Relaxed point defects in Nd3HoO6 (R-3)

Each is one defect in a periodic cell, named by the atoms that it adds and removes. Nearby atoms may have rearranged, and its site needn't be the most stable one. Unless it was free, the lattice is the bulk crystal's, which may come from another functional.

One O vacancy (Ho6Nd18O35, charge +2), loosely relaxed in r2SCAN:
59
Lattice="4.9775 -8.6212 0 -4.9775 -8.6212 0 0 0 -11.5858" pbc="T T T"
O -1.178 -13.071 -10.809
O 1.992 -11.755 -10.709
O -0.765 -9.668 -10.749
O 3.284 -8.377 -10.159
O -3.899 -7.267 -10.196
O 0.655 -1.597 -10.156
Nd 0.944 -8.052 -10.141
Nd -2.427 -5.424 -10.133
Nd 1.504 -3.769 -10.136
Ho 0.018 -11.46 -9.644
Nd -0.926 -14.858 -9.46
Nd 3.484 -10.567 -9.154
Nd -2.517 -8.944 -9.184
O -1.031 -7.103 -9.141
O 1.771 -5.985 -9.105
O -0.624 -4.146 -9.139
O -1.972 -11.247 -8.58
O 0.686 -13.426 -8.513
O 1.217 -9.908 -8.53
Ho 0.034 -5.745 -7.722
O 3.804 -10.162 -6.857
O -3.035 -8.886 -6.893
Nd 1.061 -13.701 -6.256
Nd -2.406 -11.196 -6.334
Nd 1.533 -9.507 -6.269
O -1.656 -5.499 -6.265
O 1.053 -4.366 -6.257
O 0.66 -7.324 -6.246
Ho 0.096 -0.171 -5.643
O -1.028 -12.966 -5.387
O 1.727 -11.736 -5.32
O -0.641 -9.922 -5.346
Nd -1.511 -7.714 -5.317
Nd -0.912 -3.478 -5.265
Nd 2.318 -5.997 -5.136
O 3.066 -8.229 -4.766
O -3.842 -6.986 -4.787
O 0.817 -1.868 -4.647
Ho -0.014 -11.494 -3.874
O -1.231 -7.339 -3.046
O 1.919 -5.97 -2.973
O -0.8 -3.926 -3.006
O 0.636 -13.093 -2.467
O -1.711 -11.269 -2.471
O 1.05 -10.136 -2.488
Nd 2.508 -8.296 -2.4
Nd -3.483 -6.659 -2.435
Nd 0.932 -2.341 -2.362
Ho -0.054 -5.76 -1.878
Nd -1.528 -13.435 -1.478
O 3.893 -9.98 -1.458
Nd -0.95 -9.211 -1.45
O -3.284 -8.874 -1.467
O -0.671 -15.636 -1.403
Nd 2.422 -11.831 -1.433
O 0.778 -7.609 -0.835
O -2.025 -5.513 -0.822
O 1.187 -4.166 -0.807
Ho 0.012 -0.038 -0.026

One O vacancy (Ho6Nd18O35, charge +1, atomic moments summing to 0.4 μB), relaxed in r2SCAN:
59
Lattice="4.9775 -8.6212 0 -4.9775 -8.6212 0 0 0 -11.5858" pbc="T T T"
O -1.185 -13.09 -10.764
O -0.776 -9.662 -10.755
O 1.991 -11.735 -10.735
O 3.278 -8.371 -10.165
O -3.915 -7.256 -10.172
O 0.648 -1.589 -10.154
Nd 0.939 -8.043 -10.146
Nd -2.443 -5.407 -10.136
Nd 1.51 -3.774 -10.141
Ho 0.014 -11.474 -9.649
Nd -0.937 -14.907 -9.311
Nd 3.473 -10.568 -9.157
Nd -2.522 -8.95 -9.172
O 1.728 -5.981 -9.155
O -1.049 -7.102 -9.148
O -0.631 -4.143 -9.143
O -1.974 -11.25 -8.569
O 0.747 -13.363 -8.541
O 1.211 -9.899 -8.543
Ho 0.025 -5.748 -7.727
O 3.793 -10.208 -6.864
O -3.009 -8.885 -6.887
Nd 1.012 -13.73 -6.275
Nd -2.421 -11.181 -6.313
Nd 1.531 -9.517 -6.276
O 0.652 -7.329 -6.256
O -1.681 -5.507 -6.286
O 1.062 -4.384 -6.264
Ho 0.058 -0.116 -5.707
O -1.04 -12.913 -5.34
O 1.714 -11.74 -5.31
O -0.639 -9.915 -5.32
Nd -1.513 -7.714 -5.316
Nd -0.927 -3.476 -5.289
Nd 2.378 -6.037 -5.199
O -3.822 -7.003 -4.753
O 3.037 -8.308 -4.728
O 0.801 -1.849 -4.675
Ho -0.006 -11.5 -3.866
O -1.217 -7.338 -3.044
O 1.952 -5.978 -2.997
O -0.786 -3.92 -3.02
O 1.057 -10.142 -2.456
O 0.642 -13.093 -2.441
O -1.707 -11.271 -2.447
Nd 2.516 -8.293 -2.411
Nd -3.473 -6.661 -2.436
Nd 0.937 -2.315 -2.388
Ho -0.03 -5.754 -1.902
Nd -0.945 -9.208 -1.453
O -3.276 -8.866 -1.452
O -0.654 -15.646 -1.439
Nd -1.517 -13.453 -1.448
Nd 2.444 -11.833 -1.438
O 3.908 -9.979 -1.449
O 0.777 -7.6 -0.839
O -2.002 -5.511 -0.827
O 1.196 -4.158 -0.82
Ho 0.007 -0.011 -0.017

One Nd vacancy (Ho6Nd17O36, charge -3), loosely relaxed in r2SCAN:
59
Lattice="4.9775 -8.6212 0 -4.9775 -8.6212 0 0 0 -11.5858" pbc="T T T"
Ho 4.955 -8.589 -11.52
O -1.199 -12.688 -10.997
O 1.962 -11.746 -10.808
O -0.762 -9.564 -10.706
O 3.091 -8.756 -10.511
O -3.68 -7.367 -10.364
Nd 1.021 -7.976 -10.121
Nd -2.524 -5.432 -10.099
Nd 1.603 -3.834 -10.128
O 0.638 -1.617 -10.135
Ho 0.004 -11.501 -9.645
Nd 3.422 -10.617 -9.192
Nd -2.51 -8.938 -9.172
O 1.559 -5.94 -9.235
O -0.677 -4.152 -9.161
O -1.124 -7.092 -9.033
O 1.036 -13.076 -8.489
O -1.961 -11.251 -8.518
O 1.198 -9.833 -8.526
Ho -0.005 -5.727 -7.753
O 3.772 -10.208 -6.873
O -3.008 -8.864 -6.851
O -0.767 -15.416 -6.642
Nd 0.865 -13.815 -6.382
Nd -2.468 -11.159 -6.269
Nd 1.526 -9.526 -6.281
O 0.647 -7.334 -6.274
O -1.733 -5.514 -6.251
O 1.048 -4.373 -6.284
Ho 4.961 -8.602 -5.756
O -1.068 -12.822 -5.295
O 1.695 -11.726 -5.299
O -0.64 -9.89 -5.303
Nd -1.534 -7.692 -5.302
Nd 2.465 -6.101 -5.337
Nd -0.962 -3.463 -5.322
O 0.779 -1.876 -4.685
O 2.963 -8.427 -4.625
O -3.733 -7.088 -4.606
Ho 0.015 -11.489 -3.879
O -0.791 -3.944 -3.065
O -1.188 -7.374 -3.015
O 1.964 -6.008 -3.042
O 0.669 -13.091 -2.461
O -1.7 -11.254 -2.478
O 1.036 -10.139 -2.398
Nd 2.516 -8.287 -2.354
Nd -3.442 -6.688 -2.365
Nd 0.931 -2.31 -2.425
Ho -0.001 -5.753 -1.933
O -0.641 -15.639 -1.454
Nd -1.502 -13.43 -1.477
O 3.952 -9.998 -1.54
O -3.278 -8.907 -1.47
Nd 2.462 -11.821 -1.444
Nd -0.949 -9.226 -1.383
O 1.182 -4.169 -0.854
O 0.744 -7.567 -0.841
O -1.965 -5.477 -0.844

One Nd vacancy (Ho6Nd17O36, charge -2, atomic moments summing to 0.8 μB), loosely relaxed in r2SCAN:
59
Lattice="4.9775 -8.6212 0 -4.9775 -8.6212 0 0 0 -11.5858" pbc="T T T"
Ho -0.019 -17.168 -11.516
O -1.205 -12.737 -10.961
O 1.982 -11.74 -10.799
O -0.765 -9.598 -10.72
O 3.113 -8.703 -10.428
O -3.675 -7.356 -10.318
Nd 1.617 -3.714 -10.182
Nd 0.977 -8.059 -10.143
Nd -2.513 -5.432 -10.128
O 0.644 -1.584 -10.129
Ho 0.016 -11.526 -9.627
Nd 3.429 -10.626 -9.199
Nd -2.494 -8.934 -9.151
O 1.545 -5.904 -9.244
O -0.579 -4.191 -9.196
O -1.058 -7.085 -9.077
O 1.088 -13.073 -8.489
O -1.957 -11.249 -8.524
O 1.204 -9.851 -8.54
Ho -0.058 -5.736 -7.659
O 3.771 -10.229 -6.893
O -3.001 -8.859 -6.857
O -0.788 -15.417 -6.693
Nd 0.851 -13.81 -6.381
Nd -2.472 -11.158 -6.271
Nd 1.524 -9.543 -6.287
O 0.64 -7.341 -6.288
O -1.737 -5.524 -6.253
O 1.04 -4.386 -6.276
Ho 4.956 -8.61 -5.783
O -1.081 -12.83 -5.298
O 1.693 -11.731 -5.295
O -0.644 -9.899 -5.303
Nd -1.541 -7.718 -5.28
Nd 2.467 -6.111 -5.319
Nd -0.974 -3.454 -5.301
O 0.767 -1.868 -4.695
O 2.965 -8.434 -4.645
O -3.751 -7.081 -4.637
Ho 0.012 -11.496 -3.875
O -0.789 -3.933 -3.051
O -1.194 -7.367 -3.014
O 1.963 -6.007 -3.033
O 0.655 -13.093 -2.453
O -1.712 -11.252 -2.477
O 1.04 -10.145 -2.4
Nd 2.514 -8.289 -2.374
Nd -3.45 -6.678 -2.39
Nd 0.922 -2.282 -2.421
Ho -0.003 -5.752 -1.926
O -0.644 -15.635 -1.456
Nd -1.512 -13.437 -1.479
O 3.938 -9.986 -1.498
O -3.284 -8.887 -1.452
Nd 2.462 -11.832 -1.445
Nd -0.958 -9.226 -1.41
O 1.179 -4.148 -0.856
O 0.746 -7.581 -0.832
O -1.972 -5.489 -0.849

One Ho vacancy (Ho5Nd18O36, charge -3), loosely relaxed in r2SCAN:
59
Lattice="4.9775 -8.6212 0 -4.9775 -8.6212 0 0 0 -11.5858" pbc="T T T"
O -1.192 -13.08 -10.777
O 1.975 -11.734 -10.775
O -0.779 -9.666 -10.775
O 3.275 -8.381 -10.16
O -3.922 -7.262 -10.155
O 0.648 -1.591 -10.157
Nd 0.944 -8.051 -10.14
Nd -2.468 -5.411 -10.136
Nd 1.526 -3.777 -10.135
Ho 0.002 -11.491 -9.658
O -1.049 -7.092 -9.255
O 1.694 -5.985 -9.25
O -0.639 -4.162 -9.254
Nd -0.939 -14.923 -9.168
Nd 3.445 -10.593 -9.174
Nd -2.499 -8.958 -9.175
O 0.81 -13.302 -8.594
O -1.972 -11.284 -8.594
O 1.168 -9.887 -8.591
Ho 0.002 -5.744 -7.764
O -0.935 -15.103 -6.972
O 3.59 -10.502 -6.973
O -2.651 -8.879 -6.974
O 0.616 -7.35 -6.402
O -1.699 -5.474 -6.404
O 1.084 -4.409 -6.402
Nd 0.893 -13.813 -6.235
Nd -2.456 -11.107 -6.228
Nd 1.561 -9.56 -6.226
Nd -1.562 -7.678 -5.358
Nd 2.458 -6.129 -5.36
Nd -0.89 -3.426 -5.355
O -1.081 -12.829 -5.185
O 1.702 -11.765 -5.183
O -0.614 -9.887 -5.185
O 2.652 -8.358 -4.613
O -3.59 -6.735 -4.615
O 0.936 -2.134 -4.617
Ho 0.001 -11.492 -3.824
O -1.164 -7.35 -2.996
O 1.975 -5.953 -2.995
O -0.808 -3.934 -2.994
Nd 2.5 -8.28 -2.412
Nd -3.441 -6.645 -2.416
Nd 0.943 -2.314 -2.42
O 0.642 -13.075 -2.334
O -1.691 -11.252 -2.338
O 1.051 -10.146 -2.332
Ho 0.002 -5.745 -1.929
Nd -1.524 -13.46 -1.452
Nd 2.47 -11.825 -1.452
O -0.644 -15.646 -1.432
O 3.925 -9.975 -1.434
Nd -0.942 -9.186 -1.447
O -3.273 -8.856 -1.428
O 0.781 -7.571 -0.812
O -1.973 -5.503 -0.814
O 1.195 -4.157 -0.811
Ho -4.976 -8.618 -0.001

One Ho vacancy (Ho5Nd18O36, charge -2, atomic moments summing to 0.9 μB), loosely relaxed in r2SCAN:
59
Lattice="4.9775 -8.6212 0 -4.9775 -8.6212 0 0 0 -11.5858" pbc="T T T"
O -1.195 -13.084 -10.773
O 1.979 -11.734 -10.771
O -0.777 -9.664 -10.773
O 3.273 -8.378 -10.161
O -3.922 -7.261 -10.155
O 0.644 -1.591 -10.155
Nd 0.941 -8.049 -10.139
Nd -2.463 -5.413 -10.138
Nd 1.524 -3.776 -10.138
Ho 0.001 -11.49 -9.661
Nd -0.939 -14.923 -9.184
Nd 3.441 -10.592 -9.189
Nd -2.497 -8.955 -9.182
O -1.047 -7.089 -9.237
O 1.695 -5.983 -9.227
O -0.639 -4.158 -9.237
O 0.809 -13.307 -8.597
O -1.975 -11.283 -8.596
O 1.174 -9.889 -8.589
Ho -0.001 -5.741 -7.766
O -0.933 -15.107 -6.961
O 3.591 -10.502 -6.959
O -2.654 -8.878 -6.972
O 0.619 -7.338 -6.386
O -1.696 -5.48 -6.378
O 1.072 -4.403 -6.371
Nd 0.9 -13.796 -6.262
Nd -2.44 -11.107 -6.254
Nd 1.545 -9.548 -6.235
Nd -1.542 -7.689 -5.354
Nd 2.442 -6.13 -5.334
Nd -0.898 -3.441 -5.325
O -1.071 -12.834 -5.216
O 1.697 -11.756 -5.21
O -0.616 -9.899 -5.202
O 2.657 -8.359 -4.616
O -3.588 -6.736 -4.629
O 0.935 -2.129 -4.627
Ho 0.003 -11.496 -3.821
O -1.172 -7.348 -2.999
O 1.978 -5.954 -2.992
O -0.806 -3.93 -2.991
O 0.642 -13.079 -2.351
O -1.693 -11.253 -2.361
O 1.049 -10.148 -2.35
Nd 2.501 -8.282 -2.407
Nd -3.44 -6.645 -2.399
Nd 0.941 -2.314 -2.404
Ho 0.002 -5.747 -1.927
Nd -1.52 -13.46 -1.45
O -0.642 -15.645 -1.433
Nd 2.465 -11.824 -1.45
O 3.924 -9.976 -1.431
Nd -0.94 -9.188 -1.448
O -3.272 -8.858 -1.428
O 0.779 -7.574 -0.814
O -1.976 -5.503 -0.817
O 1.198 -4.153 -0.816
Ho -4.976 -8.618 -0.001

One interstitial O atom (Ho6Nd18O37, charge -2), loosely relaxed in r2SCAN:
61
Lattice="4.9775 -8.6212 0 -4.9775 -8.6212 0 0 0 -11.5858" pbc="T T T"
O -1.173 -13.082 -10.758
O 1.964 -11.719 -10.753
O -0.789 -9.688 -10.753
O 3.176 -8.407 -10.422
O -3.891 -7.172 -10.423
O 0.713 -1.67 -10.424
Nd 0.889 -8.074 -10.139
Nd -2.458 -5.36 -10.135
Nd 1.568 -3.815 -10.136
Ho 0.001 -11.495 -9.638
Nd -0.865 -15.171 -9.088
Nd 3.619 -10.413 -9.095
Nd -2.751 -8.903 -9.095
O -1.13 -7.094 -9.132
O 1.73 -6.06 -9.132
O -0.596 -4.1 -9.135
O 0.771 -13.379 -8.539
O -2.017 -11.217 -8.537
O 1.251 -9.888 -8.536
O -0.001 -0.001 -8.284
Ho 0.002 -5.749 -7.742
O -0.856 -15.226 -6.757
O 3.657 -10.372 -6.76
O -2.803 -8.892 -6.759
O 0.647 -7.344 -6.297
O -1.706 -5.507 -6.302
O 1.059 -4.391 -6.297
Nd 0.922 -13.761 -6.236
Nd -2.422 -11.166 -6.232
Nd 1.498 -9.567 -6.229
Ho 0 -0.001 -6.081
Nd -1.492 -7.688 -5.288
Nd 2.429 -6.066 -5.287
Nd -0.935 -3.484 -5.283
O -1.076 -12.823 -5.199
O 1.69 -11.769 -5.195
O -0.611 -9.897 -5.199
O 2.961 -8.376 -4.733
O -3.756 -6.998 -4.73
O 0.798 -1.867 -4.733
Ho 0.001 -11.495 -3.797
O -1.191 -7.327 -3.007
O 1.962 -5.991 -3.005
O -0.774 -3.93 -3.005
Nd 2.502 -8.288 -2.456
Nd -3.45 -6.648 -2.455
Nd 0.943 -2.312 -2.461
O 0.664 -13.08 -2.371
O -1.706 -11.276 -2.375
O 1.038 -10.128 -2.369
Ho -0.001 -5.748 -1.896
O -0.648 -15.657 -1.566
O 3.927 -9.976 -1.569
O -3.279 -8.857 -1.562
Nd -1.504 -13.474 -1.41
Nd 2.467 -11.805 -1.41
Nd -0.962 -9.203 -1.402
O 0.74 -7.584 -0.823
O -1.962 -5.468 -0.822
O 1.223 -4.191 -0.822
Ho -0.002 -0.002 -0.11

One interstitial O atom (Ho6Nd18O37, charge -1, atomic moments summing to 0.9 μB), loosely relaxed in r2SCAN:
61
Lattice="4.9775 -8.6212 0 -4.9775 -8.6212 0 0 0 -11.5858" pbc="T T T"
O -1.175 -13.091 -10.752
O 1.974 -11.719 -10.748
O -0.79 -9.682 -10.749
O 3.205 -8.4 -10.354
O -3.891 -7.19 -10.375
O 0.697 -1.663 -10.377
Nd 0.897 -8.068 -10.137
Nd -2.453 -5.366 -10.138
Nd 1.564 -3.816 -10.137
Ho 0.003 -11.497 -9.639
Nd -0.892 -15.071 -9.116
Nd 3.553 -10.49 -9.118
Nd -2.648 -8.928 -9.133
O -1.105 -7.096 -9.135
O 1.724 -6.041 -9.13
O -0.606 -4.117 -9.136
O 0.776 -13.369 -8.535
O -2.006 -11.224 -8.537
O 1.241 -9.894 -8.535
O -4.962 -8.627 -8.409
Ho 0.001 -5.749 -7.723
O -0.826 -15.295 -6.791
O 3.704 -10.311 -6.791
O -2.893 -8.879 -6.8
O 0.643 -7.344 -6.281
O -1.706 -5.509 -6.286
O 1.056 -4.39 -6.281
Nd 0.933 -13.767 -6.24
Nd -2.439 -11.17 -6.241
Nd 1.498 -9.553 -6.24
Ho 4.969 -8.62 -5.933
Nd -1.508 -7.696 -5.288
Nd 2.437 -6.072 -5.288
Nd -0.937 -3.473 -5.281
O -1.069 -12.835 -5.239
O 1.695 -11.749 -5.232
O -0.633 -9.899 -5.242
O 2.982 -8.377 -4.717
O -3.774 -7.019 -4.713
O 0.784 -1.844 -4.715
Ho -0.004 -11.494 -3.817
O -1.194 -7.331 -3.016
O 1.967 -5.992 -3.014
O -0.775 -3.923 -3.01
O 0.659 -13.081 -2.394
O -1.706 -11.271 -2.395
O 1.04 -10.129 -2.392
Nd 2.503 -8.288 -2.439
Nd -3.452 -6.649 -2.436
Nd 0.944 -2.309 -2.439
Ho 0 -5.748 -1.906
O -0.649 -15.654 -1.534
O 3.921 -9.976 -1.535
O -3.276 -8.857 -1.529
Nd -1.506 -13.469 -1.423
Nd 2.461 -11.81 -1.422
Nd -0.956 -9.205 -1.415
O 0.75 -7.585 -0.819
O -1.965 -5.474 -0.823
O 1.22 -4.187 -0.821
Ho -0.001 -0.002 -0.093

One interstitial Nd atom (Ho6Nd19O36, charge +2, atomic moments summing to 0.6 μB), loosely relaxed in r2SCAN:
61
Lattice="4.9775 -8.6212 0 -4.9775 -8.6212 0 0 0 -11.5858" pbc="T T T"
Ho 4.976 -8.618 -11.506
O -1.279 -12.966 -10.856
O 1.913 -11.868 -10.856
O -0.631 -9.657 -10.857
Nd 1.031 -7.993 -10.2
Nd -2.46 -5.524 -10.198
Nd 1.423 -3.733 -10.199
O 3.355 -8.337 -9.873
O -3.927 -7.356 -9.862
O 0.567 -1.545 -9.873
Ho 0.001 -11.498 -9.744
Nd -1.031 -14.636 -9.337
Nd 3.237 -10.812 -9.346
Nd -2.207 -9.035 -9.35
O -0.957 -7.14 -9.25
O 1.682 -5.88 -9.244
O -0.729 -4.225 -9.245
O 0.778 -13.289 -8.623
O -1.944 -11.27 -8.623
O 1.166 -9.928 -8.62
Nd -4.974 -8.621 -8.031
Ho -0.001 -5.749 -7.757
O -0.79 -15.412 -6.945
O 3.786 -10.223 -6.947
O -2.996 -8.859 -6.945
O 0.642 -7.342 -6.352
O -1.702 -5.508 -6.354
O 1.058 -4.396 -6.353
Nd 0.946 -13.762 -6.323
Nd -2.434 -11.185 -6.318
Nd 1.489 -9.546 -6.317
O -1.06 -12.864 -5.346
O 1.716 -11.735 -5.34
O -0.651 -9.897 -5.346
Nd -1.486 -7.686 -5.324
Nd 2.421 -6.065 -5.325
Nd -0.931 -3.492 -5.32
Ho 0.001 -0.003 -5.072
O 2.881 -8.38 -4.691
O -3.72 -6.927 -4.691
O 0.844 -1.938 -4.692
Ho 0 -11.497 -3.905
O -1.222 -7.347 -3.047
O 1.995 -6.01 -3.047
O -0.773 -3.892 -3.046
O 0.618 -13.128 -2.485
O -1.724 -11.211 -2.488
O 1.104 -10.144 -2.488
Nd 2.584 -8.301 -2.374
Nd -3.501 -6.712 -2.376
Nd 0.915 -2.235 -2.378
Ho 0.001 -5.748 -1.962
Nd -1.553 -13.416 -1.536
Nd 2.442 -11.878 -1.536
Nd -0.885 -9.189 -1.531
O -0.665 -15.591 -1.18
O 3.882 -10.023 -1.173
O -3.211 -8.871 -1.166
O 0.836 -7.566 -0.86
O -1.994 -5.557 -0.863
O 1.16 -4.119 -0.859

One interstitial Ho atom (Ho7Nd18O36, charge +2, atomic moments summing to 0.5 μB), loosely relaxed in r2SCAN:
61
Lattice="4.9775 -8.6212 0 -4.9775 -8.6212 0 0 0 -11.5858" pbc="T T T"
Ho -0.001 -17.239 -11.476
O -1.285 -12.965 -10.854
O 1.915 -11.874 -10.855
O -0.627 -9.653 -10.856
Nd 1.038 -7.996 -10.196
Nd -2.467 -5.528 -10.192
Nd 1.424 -3.726 -10.194
Ho 0.002 -11.498 -9.754
O 3.378 -8.339 -9.795
O -3.939 -7.374 -9.784
O 0.559 -1.525 -9.795
Nd -1.031 -14.634 -9.309
Nd 3.235 -10.812 -9.317
Nd -2.206 -9.036 -9.322
O -0.95 -7.141 -9.247
O 1.679 -5.873 -9.239
O -0.734 -4.229 -9.241
O 0.781 -13.284 -8.623
O -1.941 -11.276 -8.623
O 1.159 -9.926 -8.621
Ho -4.973 -8.62 -8.101
Ho -0.002 -5.75 -7.753
O -0.726 -15.517 -6.978
O 3.846 -10.114 -6.982
O -3.118 -8.86 -6.979
Nd 0.954 -13.778 -6.334
Nd -2.454 -11.183 -6.331
Nd 1.502 -9.531 -6.331
O 0.637 -7.341 -6.345
O -1.698 -5.507 -6.348
O 1.057 -4.401 -6.346
O -1.055 -12.878 -5.377
O 1.725 -11.722 -5.37
O -0.666 -9.895 -5.377
Nd -1.497 -7.688 -5.319
Nd 2.427 -6.075 -5.321
Nd -0.929 -3.484 -5.317
Ho 0 -0.001 -5.166
O 2.882 -8.374 -4.704
O -3.716 -6.931 -4.703
O 0.836 -1.94 -4.705
Ho -0.001 -11.497 -3.927
O -1.226 -7.352 -3.051
O 2.002 -6.011 -3.052
O -0.775 -3.884 -3.05
O 0.613 -13.131 -2.503
O -1.725 -11.207 -2.508
O 1.109 -10.145 -2.507
Nd 2.605 -8.309 -2.383
Nd -3.517 -6.725 -2.384
Nd 0.913 -2.212 -2.385
Ho 0.001 -5.747 -1.967
Nd -1.553 -13.409 -1.531
Nd 2.434 -11.881 -1.532
Nd -0.881 -9.196 -1.527
O -0.666 -15.589 -1.141
O 3.881 -10.026 -1.132
O -3.208 -8.869 -1.126
O 0.843 -7.567 -0.861
O -1.997 -5.563 -0.862
O 1.155 -4.113 -0.859

O in place of one Nd atom (Ho6Nd17O37, charge +1), loosely relaxed in r2SCAN:
60
Lattice="4.9775 -8.6212 0 -4.9775 -8.6212 0 0 0 -11.5858" pbc="T T T"
Ho -4.919 -8.524 -11.528
O -1.191 -12.77 -10.924
O 2.042 -11.758 -10.757
O -0.689 -9.615 -10.741
O 3.165 -8.726 -10.457
O -3.631 -7.362 -10.271
Nd 0.992 -8.114 -10.167
Nd -2.418 -5.445 -10.155
Nd 1.624 -3.706 -10.151
O 0.728 -1.597 -10.144
Ho 0.052 -11.551 -9.63
Nd 3.499 -10.659 -9.18
O -0.469 -4.233 -9.193
Nd -2.426 -8.938 -9.141
O -0.909 -7.092 -9.125
O 2.082 -6.14 -8.785
O 1.25 -9.858 -8.552
O 3.43 -6.538 -8.592
O 1.098 -13.141 -8.529
O -1.918 -11.245 -8.52
Ho -0.048 -5.74 -7.621
O 3.755 -6.745 -7.245
O 3.764 -10.217 -6.877
O -3.032 -8.867 -6.88
Nd 0.927 -13.727 -6.386
Nd -2.459 -11.163 -6.289
Nd 1.508 -9.513 -6.3
O -1.717 -5.51 -6.281
O 0.603 -7.329 -6.215
O 1.015 -4.368 -6.226
Ho 0.012 -0.102 -5.757
O -1.071 -12.9 -5.351
O 1.671 -11.754 -5.35
O -0.664 -9.912 -5.327
Nd -1.561 -7.729 -5.295
Nd -0.982 -3.452 -5.267
Nd 2.346 -6.036 -5.192
O -3.887 -6.989 -4.801
O 3.013 -8.302 -4.729
O 0.744 -1.809 -4.678
Ho -0.007 -11.502 -3.89
O -1.239 -7.344 -3.042
O 1.927 -5.988 -2.988
O -0.805 -3.901 -3.017
O 0.641 -13.072 -2.457
O -1.721 -11.253 -2.483
O 1.043 -10.13 -2.462
Nd -3.494 -6.647 -2.471
Nd 2.525 -8.275 -2.388
Nd 0.922 -2.299 -2.375
Ho -0.038 -5.741 -1.904
O -0.634 -15.636 -1.464
O -3.284 -8.863 -1.49
Nd -1.505 -13.442 -1.442
Nd 2.433 -11.819 -1.428
O 3.94 -9.962 -1.45
Nd -0.96 -9.2 -1.448
O -2.023 -5.497 -0.875
O 0.759 -7.585 -0.843
O 1.181 -4.163 -0.814

O in place of one Nd atom (Ho6Nd17O37, charge -1), loosely relaxed in r2SCAN:
60
Lattice="4.9775 -8.6212 0 -4.9775 -8.6212 0 0 0 -11.5858" pbc="T T T"
Ho 0.016 -17.178 -11.519
O -1.208 -12.772 -10.949
O 2.023 -11.777 -10.798
O -0.671 -9.624 -10.738
O 3.163 -8.781 -10.436
O -3.587 -7.389 -10.353
Nd -2.43 -5.464 -10.153
O 0.73 -1.633 -10.164
Nd 1.052 -8.107 -10.147
Nd 1.623 -3.745 -10.133
Ho 0.047 -11.579 -9.65
Nd 3.466 -10.668 -9.202
Nd -2.418 -8.938 -9.193
O -0.491 -4.245 -9.204
O -0.91 -7.104 -9.111
O 2.028 -6.161 -8.649
O 1.137 -13.131 -8.517
O -1.926 -11.253 -8.53
O 1.225 -9.882 -8.54
O 3.49 -6.13 -8.351
Ho -0.032 -5.75 -7.641
O 3.847 -6.821 -7.073
O 3.756 -10.235 -6.884
O -3.031 -8.862 -6.906
Nd 0.892 -13.747 -6.4
Nd -2.47 -11.161 -6.304
Nd 1.505 -9.51 -6.299
O -1.729 -5.508 -6.275
O 0.576 -7.332 -6.181
O 1.002 -4.355 -6.224
Ho -0.018 -0.063 -5.811
O 1.658 -11.748 -5.357
O -1.085 -12.868 -5.346
O -0.677 -9.907 -5.336
Nd -1.58 -7.721 -5.294
Nd -0.989 -3.444 -5.287
Nd 2.359 -6.039 -5.246
O -3.879 -7.003 -4.772
O 3.004 -8.328 -4.714
O 0.737 -1.788 -4.712
Ho -0.016 -11.495 -3.887
O -0.79 -3.922 -3.052
O -1.233 -7.35 -3.043
O 1.944 -5.993 -3.016
O 0.649 -13.079 -2.479
O -1.716 -11.249 -2.485
O 1.037 -10.124 -2.466
Nd 2.533 -8.29 -2.384
Nd -3.486 -6.665 -2.434
Nd 0.917 -2.29 -2.415
Ho -0.024 -5.747 -1.916
O -0.641 -15.635 -1.456
Nd -1.508 -13.43 -1.462
Nd 2.451 -11.812 -1.458
O 3.942 -9.978 -1.522
O -3.282 -8.882 -1.497
Nd -0.953 -9.206 -1.419
O -2.004 -5.488 -0.89
O 0.769 -7.571 -0.838
O 1.175 -4.16 -0.826

O in place of one Nd atom (Ho6Nd17O37, charge -3), loosely relaxed in r2SCAN:
60
Lattice="4.9775 -8.6212 0 -4.9775 -8.6212 0 0 0 -11.5858" pbc="T T T"
Ho 0.023 -17.192 -11.536
O -1.194 -12.66 -10.977
O 2.886 -9.114 -10.989
O 1.966 -11.773 -10.8
O -0.757 -9.545 -10.682
O -3.606 -7.355 -10.404
Nd 0.991 -7.915 -10.071
Nd -2.503 -5.408 -10.085
Nd 1.614 -3.802 -10.116
O 0.63 -1.596 -10.134
O 3.399 -8.189 -9.892
Ho 0.023 -11.483 -9.633
Nd 3.437 -10.606 -9.176
Nd -2.501 -8.915 -9.158
O 1.54 -5.874 -9.216
O -0.686 -4.111 -9.101
O -1.081 -7.085 -9.014
O 1.044 -13.062 -8.47
O -1.949 -11.222 -8.509
O 1.227 -9.805 -8.533
Ho 0.005 -5.688 -7.716
O 3.79 -10.184 -6.858
O -2.989 -8.837 -6.836
O -0.749 -15.383 -6.613
Nd 0.881 -13.788 -6.358
Nd -2.444 -11.138 -6.255
Nd 1.551 -9.497 -6.276
O 0.665 -7.309 -6.261
O 1.067 -4.348 -6.258
O -1.723 -5.491 -6.227
Ho -0.001 -17.196 -5.742
O -1.051 -12.794 -5.265
O 1.713 -11.692 -5.286
O -0.617 -9.865 -5.294
Nd -1.514 -7.67 -5.281
Nd 2.481 -6.076 -5.311
Nd -0.947 -3.434 -5.308
O 0.807 -1.852 -4.687
O 2.974 -8.402 -4.61
O -3.713 -7.071 -4.581
Ho 0.039 -11.454 -3.861
O -0.764 -3.932 -3.063
O -1.167 -7.354 -2.994
O 1.994 -5.984 -3.017
O -1.667 -11.223 -2.454
O 0.699 -13.063 -2.445
O 1.053 -10.111 -2.368
Nd 0.963 -2.297 -2.433
Nd 2.53 -8.269 -2.326
Nd -3.415 -6.657 -2.346
Ho 0.022 -5.726 -1.919
O 3.996 -9.982 -1.627
Nd -1.479 -13.402 -1.461
O -0.623 -15.616 -1.423
Nd 2.493 -11.792 -1.435
Nd -0.927 -9.196 -1.355
O -3.261 -8.882 -1.446
O 0.744 -7.519 -0.795
O -1.935 -5.445 -0.832
O 1.203 -4.139 -0.842
